Relaxed structures from a DFT study of the gas-phase protolysis Ni(tmeda)Cl2 + N2H4 → Ni(NH2NH)(tmeda)Cl + HCl; tmeda: tetramethylethylenediamine

They can include metastable forms and fragments. Learned potentials proposed many of the starting structures.

A free molecule (6 C, 1 Cl, 19 H, 4 N and 1 Ni atoms, triplet), relaxed in ωB97X-D3(BJ):
31
pbc="F F F"
Ni 0.696 0.121 1.004
C 1.779 -0.922 -1.58
H 1.647 -1.434 -2.552
H 2.632 -1.376 -1.059
H 1.986 0.145 -1.734
N 0.58 -1.06 -0.743
C 0.387 -2.473 -0.378
H -0.49 -2.585 0.268
H 1.252 -2.813 0.204
H 0.274 -3.1 -1.284
C -0.595 -0.517 -1.447
H -0.279 0.408 -1.949
H -0.941 -1.217 -2.232
C -1.73 -0.22 -0.478
H -2.027 -1.14 0.043
H -2.615 0.143 -1.036
N -1.317 0.753 0.545
C -2.233 0.713 1.693
H -3.261 0.987 1.391
H -1.882 1.419 2.459
H -2.217 -0.29 2.137
C -1.257 2.115 0.002
H -0.927 2.801 0.793
H -2.25 2.442 -0.365
H -0.521 2.174 -0.809
Cl 0.267 -1.218 2.773
N 1.811 1.57 0.32
H 1.84 2.454 0.824
N 2.751 0.669 0.968
H 3.105 0.996 1.86
H 3.535 0.454 0.362

A free molecule (6 C, 1 Cl, 19 H, 4 N and 1 Ni atoms, singlet), relaxed in ωB97X-D3(BJ):
31
pbc="F F F"
Ni 0.324 1.055 -0.977
C 2.817 0.521 0.458
H 3.373 0.131 1.332
H 3.062 1.583 0.32
H 3.105 -0.02 -0.452
N 1.363 0.377 0.663
C 0.97 1.146 1.856
H 1.295 2.188 1.731
H 1.444 0.732 2.766
H -0.119 1.148 1.972
C 1.045 -1.061 0.823
H 1.478 -1.574 -0.047
H 1.548 -1.445 1.732
C -0.449 -1.355 0.909
H -0.895 -0.772 1.726
H -0.575 -2.423 1.187
N -1.156 -1.036 -0.324
C -2.55 -0.698 -0.091
H -3.129 -1.534 0.356
H -2.615 0.182 0.566
H -3.026 -0.438 -1.05
C -1.011 -2.076 -1.332
H 0.05 -2.258 -1.541
H -1.497 -3.026 -1.02
H -1.461 -1.739 -2.276
Cl 1.491 -0.013 -2.541
N -0.932 2.3 -0.364
H -0.482 3.195 -0.167
N -0.965 2.172 -1.772
H -1.832 1.773 -2.111
H -0.672 2.965 -2.332

The reactants' complex (6 C, 2 Cl, 20 H, 4 N and 1 Ni atoms, triplet), relaxed in ωB97X-D3(BJ):
33
pbc="F F F"
Ni -0.48 0.974 -0.156
C -2.001 -1.331 -1.66
H -1.124 -1.33 -2.316
H -2.477 -2.33 -1.668
H -2.698 -0.587 -2.065
N -1.634 -0.955 -0.286
C -2.854 -0.958 0.537
H -2.608 -0.683 1.568
H -3.338 -1.953 0.512
H -3.555 -0.211 0.142
C -0.643 -1.894 0.267
H -0.939 -2.941 0.064
H -0.631 -1.76 1.358
C 0.741 -1.626 -0.304
H 0.706 -1.665 -1.402
H 1.452 -2.403 0.033
N 1.227 -0.286 0.08
C 2.309 0.141 -0.823
H 2.695 1.111 -0.48
H 1.913 0.25 -1.842
H 3.139 -0.589 -0.815
C 1.726 -0.286 1.467
H 2.052 0.729 1.726
H 0.927 -0.566 2.161
H 2.578 -0.984 1.566
Cl -0.565 1.386 -2.419
Cl -1.137 1.382 2.018
N 1.358 3.144 1.051
H 0.799 2.813 1.836
H 1.486 4.147 1.157
N 0.578 2.863 -0.108
H -0.164 3.542 -0.265
H 1.163 2.859 -0.935

The reactants' complex (6 C, 2 Cl, 20 H, 4 N and 1 Ni atoms, triplet), relaxed in ωB97X-V:
33
pbc="F F F"
Ni -0.475 0.961 -0.151
C -1.992 -1.319 -1.661
H -1.115 -1.326 -2.319
H -2.469 -2.319 -1.658
H -2.69 -0.578 -2.072
N -1.624 -0.933 -0.286
C -2.853 -0.942 0.529
H -2.618 -0.673 1.566
H -3.334 -1.939 0.492
H -3.555 -0.194 0.131
C -0.645 -1.885 0.272
H -0.95 -2.93 0.065
H -0.636 -1.753 1.365
C 0.743 -1.625 -0.296
H 0.715 -1.675 -1.395
H 1.454 -2.4 0.053
N 1.226 -0.279 0.081
C 2.31 0.141 -0.826
H 2.701 1.112 -0.487
H 1.915 0.246 -1.848
H 3.138 -0.593 -0.814
C 1.739 -0.282 1.466
H 2.068 0.733 1.726
H 0.948 -0.569 2.169
H 2.594 -0.981 1.553
Cl -0.576 1.395 -2.414
Cl -1.137 1.373 2.026
N 1.35 3.127 1.046
H 0.8 2.806 1.843
H 1.477 4.131 1.135
N 0.555 2.829 -0.101
H -0.194 3.505 -0.251
H 1.131 2.837 -0.937
